Relaxed structures from a DFT study of these cases:
- MoOCl4 adsorbed on methylated amorphous SiO2 (a model of SiOCH), with 2.8 Si-CH3 and 1.4 OH per nm²
- the reaction O-H* + MoOCl4 → O-MoOCl3* + HCl on methylated amorphous SiO2 (a model of SiOCH), with 2.8 Si-CH3 and 1.4 OH per nm²
- the reaction O-H* + MoOCl4 → O-MoCl4(OH)* on methylated amorphous SiO2 (a model of SiOCH), with 2.8 Si-CH3 and 1.4 OH per nm²

They can include metastable forms and reference structures, such as a clean host or a free molecule. Learned potentials proposed many of the starting structures, and made any amorphous part.

A slab (C4Cl3H19MoO57Si29), relaxed in r2SCAN+rVV10 with the first 34 atoms held:
113
Lattice="12.0481 0 0 -0.1842 12.0409 0 0 0 30" pbc="T T F"
H 6.495 8.504 6
H 1.397 2.37 6.221
H 5.891 4.253 6.189
H 11.44 11.547 6.236
O 0.269 11.59 6.618
O 0.771 2.226 6.933
O 8.161 3.645 7.092
H 10.634 4.226 7.212
Si 6.606 3.958 7.436
Si 6.571 8.685 7.449
Si 0.771 0.764 7.654
O 7.192 10.182 7.744
H 2.94 4.14 7.884
Si 9.444 3.98 8.027
O 5.941 2.668 8.148
O 7.549 7.546 8.092
O 5.076 8.57 8.086
O 2.237 0.405 8.21
O 6.488 5.182 8.481
O 9.145 0.083 8.704
O 11.695 0.874 8.784
O 9.067 5.368 8.81
O 3.884 10.753 8.875
O 9.703 2.679 8.951
Si 7.654 6.183 8.968
Si 7.948 10.878 9
Si 3.326 0.06 9.346
Si 10.2 1.178 9.301
Si 4.285 9.267 9.312
O 8.806 9.659 9.647
O 2.968 8.441 9.835
O 6.863 11.426 10.101
O 5.329 9.28 10.562
O 2.308 11.819 10.685
Si 3.016 4.299 9.331
O 3.008 5.893 9.469
O 4.472 1.165 9.661
Si 5.365 2.515 9.669
O 4.386 3.748 9.989
O 1.806 3.592 10.15
O 7.312 6.461 10.517
Si 2.85 7.024 10.582
O 6.534 2.622 10.81
O 10.329 1.093 10.903
Si 9.206 9.481 11.211
O 1.41 6.793 11.294
O 11.731 3.273 11.539
O 10.686 10.027 11.478
O 4.14 7.031 11.579
Si 1.305 3.316 11.668
O 9.024 7.968 11.718
Si 7.095 11.467 11.715
Si 10.467 2.35 11.911
O 9.036 3.161 11.863
Si 4.972 8.4 11.919
Si 7.576 2.411 12.037
Si 7.679 7.091 11.954
Si 2.012 0.289 12.137
O 7.941 0.847 12.064
O 8.185 10.356 12.095
O 1.961 1.924 12.215
O 0.325 11.819 12.353
O 6.414 7.966 12.515
O 1.698 4.573 12.642
O 5.869 11.267 12.746
Si 1.166 6.12 12.759
Si 11.44 10.591 12.788
O 3.981 9.24 12.874
O 8.009 5.966 13.039
O 2.757 11.608 13.246
O 0.252 9.337 13.315
O 10.758 1.826 13.402
O 11.707 6.113 13.363
O 7.073 2.757 13.539
H 9.196 3.893 13.724
O 1.938 7.172 13.744
O 10.396 11.238 13.878
Si 3.358 10.275 13.962
Si 10.289 0.699 14.447
Si 1.134 8.467 14.368
Si 5.965 11.245 14.415
O 9.164 4.267 14.614
Si 8.506 5.766 14.581
H 7.06 9.116 14.721
H 8.28 10.379 14.729
O 8.77 1.012 14.842
O 6.221 0.729 14.928
Si 7.365 1.872 14.917
Si 11.312 6.454 14.948
O 2.261 9.501 14.881
O 9.722 6.789 14.968
O 4.534 10.708 14.953
C 7.274 10.132 15.058
H 6.235 5.455 15.434
O 0.075 7.82 15.402
H 11.438 4.127 15.721
C 7.103 6.044 15.731
H 6.817 7.098 15.704
O 11.21 0.886 15.783
Cl 2.012 1.073 16.107
H 0.884 5.02 16.067
C 11.841 5.083 16.054
H 7.246 10.145 16.15
C 7.242 2.767 16.508
H 6.331 3.361 16.571
H 8.102 3.401 16.706
H 7.357 5.799 16.763
O 0.041 10.617 16.883
H 11.51 5.262 17.079
Mo 0.173 0.202 17.182
H 7.19 2.001 17.286
Cl 10.353 0.535 18.491
Cl 1.389 0.403 19.124

A slab (C4Cl3H19MoO57Si29), relaxed in r2SCAN+rVV10 with the first 34 atoms held:
113
Lattice="12.0481 0 0 -0.1842 12.0409 0 0 0 30" pbc="T T F"
H 6.495 8.504 6
H 1.397 2.37 6.221
H 5.891 4.253 6.189
H 11.44 11.547 6.236
O 0.269 11.59 6.618
O 0.771 2.226 6.933
O 8.161 3.645 7.092
H 10.634 4.226 7.212
Si 6.606 3.958 7.436
Si 6.571 8.685 7.449
Si 0.771 0.764 7.654
O 7.192 10.182 7.744
H 2.94 4.14 7.884
Si 9.444 3.98 8.027
O 5.941 2.668 8.148
O 7.549 7.546 8.092
O 5.076 8.57 8.086
O 2.237 0.405 8.21
O 6.488 5.182 8.481
O 9.145 0.083 8.704
O 11.695 0.874 8.784
O 9.067 5.368 8.81
O 3.884 10.753 8.875
O 9.703 2.679 8.951
Si 7.654 6.183 8.968
Si 7.948 10.878 9
Si 3.326 0.06 9.346
Si 10.2 1.178 9.301
Si 4.285 9.267 9.312
O 8.806 9.659 9.647
O 2.968 8.441 9.835
O 6.863 11.426 10.101
O 5.329 9.28 10.562
O 2.308 11.819 10.685
Si 3.017 4.301 9.33
O 3.021 5.896 9.465
O 4.474 1.162 9.661
Si 5.366 2.513 9.669
O 4.383 3.743 9.991
O 1.799 3.609 10.149
O 7.31 6.464 10.517
Si 2.854 7.023 10.58
O 6.536 2.62 10.809
O 10.329 1.092 10.905
Si 9.205 9.48 11.211
O 1.412 6.789 11.288
O 11.731 3.267 11.547
O 10.684 10.031 11.473
O 4.139 7.032 11.582
Si 1.305 3.321 11.667
O 9.023 7.968 11.72
Si 7.094 11.465 11.715
Si 10.468 2.345 11.919
O 9.038 3.158 11.866
Si 4.97 8.402 11.92
Si 7.577 2.41 12.036
Si 7.676 7.092 11.953
Si 2.011 0.295 12.134
O 7.939 0.844 12.07
O 8.183 10.354 12.095
O 1.972 1.93 12.199
O 0.318 11.835 12.346
O 6.413 7.969 12.516
O 1.692 4.576 12.647
O 5.866 11.262 12.742
Si 1.161 6.124 12.754
Si 11.438 10.602 12.78
O 3.978 9.244 12.873
O 8 5.964 13.038
O 2.748 11.612 13.249
O 0.26 9.352 13.3
O 10.753 1.826 13.415
O 11.699 6.128 13.351
O 7.075 2.76 13.537
H 9.191 3.895 13.739
O 1.932 7.177 13.739
O 10.386 11.241 13.867
Si 3.354 10.279 13.96
Si 1.133 8.477 14.356
Si 5.963 11.244 14.41
Si 10.285 0.693 14.459
O 9.155 4.275 14.626
Si 8.496 5.775 14.581
H 7.043 9.112 14.736
H 8.274 10.364 14.708
O 6.222 0.728 14.92
O 8.772 1.025 14.867
Si 7.358 1.877 14.918
Si 11.301 6.476 14.933
O 2.259 9.505 14.88
O 9.711 6.805 14.954
O 4.531 10.712 14.95
C 7.272 10.13 15.054
H 6.223 5.486 15.446
O 0.064 7.841 15.389
Cl 1.847 1.827 15.556
H 11.378 4.163 15.698
C 7.102 6.062 15.738
H 6.832 7.12 15.72
O 11.21 0.817 15.8
H 0.866 5.002 16.023
C 11.826 5.1 16.035
H 7.257 10.159 16.146
C 7.187 2.788 16.495
H 6.256 3.356 16.52
H 8.022 3.448 16.703
H 7.362 5.807 16.766
H 11.522 5.279 17.068
Mo 0.266 1.401 17.175
H 7.132 2.037 17.287
O 0.514 12.025 17.912
Cl 10.412 2.143 18.234
Cl 1.414 2.914 18.475

A slab (C4Cl4H20MoO57Si29), relaxed in r2SCAN+rVV10 with the first 34 atoms held:
115
Lattice="12.0481 0 0 -0.1842 12.0409 0 0 0 30" pbc="T T F"
H 6.495 8.504 6
H 1.397 2.37 6.221
H 5.891 4.253 6.189
H 11.44 11.547 6.236
O 0.269 11.59 6.618
O 0.771 2.226 6.933
O 8.161 3.645 7.092
H 10.634 4.226 7.212
Si 6.606 3.958 7.436
Si 6.571 8.685 7.449
Si 0.771 0.764 7.654
O 7.192 10.182 7.744
H 2.94 4.14 7.884
Si 9.444 3.98 8.027
O 5.941 2.668 8.148
O 7.549 7.546 8.092
O 5.076 8.57 8.086
O 2.237 0.405 8.21
O 6.488 5.182 8.481
O 9.145 0.083 8.704
O 11.695 0.874 8.784
O 9.067 5.368 8.81
O 3.884 10.753 8.875
O 9.703 2.679 8.951
Si 7.654 6.183 8.968
Si 7.948 10.878 9.001
Si 3.326 0.06 9.347
Si 10.2 1.178 9.301
Si 4.285 9.267 9.312
O 8.806 9.659 9.647
O 2.968 8.441 9.835
O 6.863 11.426 10.101
O 5.329 9.28 10.562
O 2.308 11.819 10.685
Si 3.016 4.298 9.33
O 3.008 5.893 9.468
O 4.471 1.165 9.661
Si 5.365 2.515 9.668
O 4.386 3.748 9.989
O 1.806 3.59 10.147
O 7.311 6.461 10.518
Si 2.849 7.023 10.581
O 6.533 2.622 10.808
O 10.329 1.095 10.904
Si 9.206 9.481 11.212
O 1.407 6.79 11.29
O 11.73 3.276 11.536
O 10.685 10.029 11.483
O 4.139 7.03 11.579
Si 1.305 3.315 11.665
O 9.023 7.969 11.718
Si 7.094 11.467 11.716
Si 10.464 2.356 11.908
O 9.033 3.165 11.858
Si 4.971 8.399 11.919
Si 7.574 2.413 12.035
Si 7.679 7.091 11.954
Si 2.013 0.288 12.138
O 7.938 0.848 12.065
O 8.185 10.357 12.095
O 1.958 1.923 12.215
O 0.326 11.817 12.355
O 6.413 7.966 12.515
O 1.701 4.572 12.638
O 5.869 11.262 12.746
Si 1.165 6.118 12.756
Si 11.435 10.595 12.794
O 3.98 9.241 12.872
O 8.01 5.968 13.039
O 2.757 11.609 13.249
O 0.238 9.338 13.33
O 10.751 1.837 13.402
O 11.709 6.105 13.368
O 7.069 2.764 13.535
H 9.196 3.893 13.737
O 1.937 7.174 13.735
O 10.387 11.255 13.872
Si 3.358 10.273 13.962
Si 10.278 0.71 14.445
Si 1.134 8.466 14.369
Si 5.966 11.245 14.415
O 9.155 4.27 14.626
Si 8.504 5.772 14.583
H 7.067 9.122 14.74
H 8.285 10.388 14.732
O 8.763 1.026 14.846
O 6.213 0.733 14.919
Si 7.352 1.879 14.915
O 2.262 9.497 14.88
Si 11.313 6.447 14.951
O 9.725 6.792 14.965
O 4.536 10.704 14.952
C 7.281 10.142 15.064
H 6.234 5.467 15.444
O 0.088 7.805 15.41
C 7.103 6.06 15.733
H 6.817 7.113 15.695
O 11.2 0.928 15.783
H 11.397 4.125 15.758
H 0.864 4.989 16.082
C 11.823 5.078 16.069
H 7.257 10.168 16.156
Cl 2.004 0.667 16.292
C 7.205 2.775 16.504
H 6.274 3.34 16.558
H 8.042 3.437 16.702
H 7.359 5.826 16.766
Cl 11.234 10.383 16.991
H 11.502 5.284 17.093
H 7.174 2.012 17.285
Mo -0.003 0.526 17.378
O 0.115 2.274 18.004
Cl 9.974 0.676 18.559
H 11.535 2.629 18.647
Cl 0.918 11.741 19.225

A slab (C4Cl4H20MoO57Si29), relaxed in r2SCAN+rVV10 with the first 34 atoms held:
115
Lattice="12.0481 0 0 -0.1842 12.0409 0 0 0 30" pbc="T T F"
H 6.495 8.504 6
H 1.397 2.37 6.221
H 5.891 4.253 6.189
H 11.44 11.547 6.235
O 0.269 11.591 6.618
O 0.771 2.226 6.933
O 8.161 3.645 7.092
H 10.633 4.226 7.212
Si 6.606 3.958 7.436
Si 6.571 8.685 7.449
Si 0.771 0.764 7.654
O 7.192 10.182 7.744
H 2.94 4.14 7.884
Si 9.444 3.98 8.027
O 5.941 2.668 8.148
O 7.549 7.546 8.092
O 5.076 8.57 8.086
O 2.237 0.405 8.21
O 6.488 5.182 8.481
O 9.145 0.083 8.704
O 11.695 0.874 8.784
O 9.067 5.368 8.81
O 3.884 10.753 8.875
O 9.703 2.679 8.951
Si 7.654 6.183 8.968
Si 7.948 10.878 9.001
Si 3.326 0.06 9.346
Si 10.2 1.178 9.301
Si 4.285 9.267 9.312
O 8.806 9.659 9.647
O 2.968 8.441 9.835
O 6.863 11.426 10.101
O 5.329 9.28 10.562
O 2.308 11.819 10.685
Si 3.011 4.303 9.329
O 3.012 5.896 9.477
O 4.475 1.163 9.663
Si 5.366 2.517 9.671
O 4.374 3.741 9.99
O 1.784 3.609 10.133
O 7.302 6.469 10.514
Si 2.846 7.028 10.589
O 6.535 2.642 10.812
O 10.327 1.084 10.903
Si 9.2 9.484 11.213
O 1.406 6.796 11.303
O 10.682 10.026 11.472
O 11.723 3.255 11.555
O 4.131 7.041 11.593
Si 1.294 3.32 11.651
O 9.015 7.971 11.721
Si 7.093 11.474 11.716
Si 10.47 2.317 11.942
O 9.049 3.151 11.885
Si 4.968 8.409 11.922
O 7.935 0.856 12.043
Si 7.579 2.42 12.039
Si 7.67 7.095 11.951
Si 2.005 0.298 12.126
O 8.179 10.36 12.098
O 1.972 1.931 12.178
O 0.315 11.836 12.327
O 6.408 7.973 12.519
O 1.694 4.571 12.632
Si 1.163 6.116 12.765
Si 11.451 10.593 12.771
O 5.87 11.292 12.757
O 3.983 9.267 12.871
O 7.99 5.961 13.028
O 0.31 9.346 13.248
O 2.732 11.63 13.264
O 10.773 1.784 13.424
O 11.709 6.109 13.382
O 7.071 2.759 13.543
H 9.24 3.909 13.712
O 1.94 7.161 13.755
O 10.438 11.209 13.894
Si 3.352 10.293 13.96
Si 1.144 8.478 14.338
Si 5.957 11.273 14.425
Si 10.309 0.663 14.503
O 9.201 4.292 14.599
Si 8.505 5.772 14.564
H 7.019 9.13 14.728
H 8.261 10.375 14.737
O 8.753 0.965 14.777
Si 7.391 1.862 14.909
Si 11.289 6.501 14.948
O 9.698 6.83 14.936
O 2.267 9.501 14.878
O 6.202 0.756 14.958
O 4.52 10.74 14.956
C 7.252 10.141 15.067
Cl 1.913 2.446 15.186
H 6.246 5.413 15.428
O 0.049 7.882 15.366
C 7.104 6.017 15.725
H 6.798 7.065 15.705
O 11.07 0.846 15.915
H 11.427 4.212 15.861
H 11.92 0.422 16.063
C 11.797 5.197 16.141
H 0.84 5.165 16.202
H 7.224 10.152 16.159
C 7.369 2.75 16.511
H 6.486 3.377 16.629
H 8.262 3.35 16.663
H 7.368 5.768 16.753
Cl 3.851 4.114 16.997
Cl 1.912 11.97 17.033
H 11.422 5.439 17.139
H 7.331 1.978 17.284
Mo 2.69 2.151 17.296
O 1.511 2.656 18.334
Cl 4.444 1.397 18.535
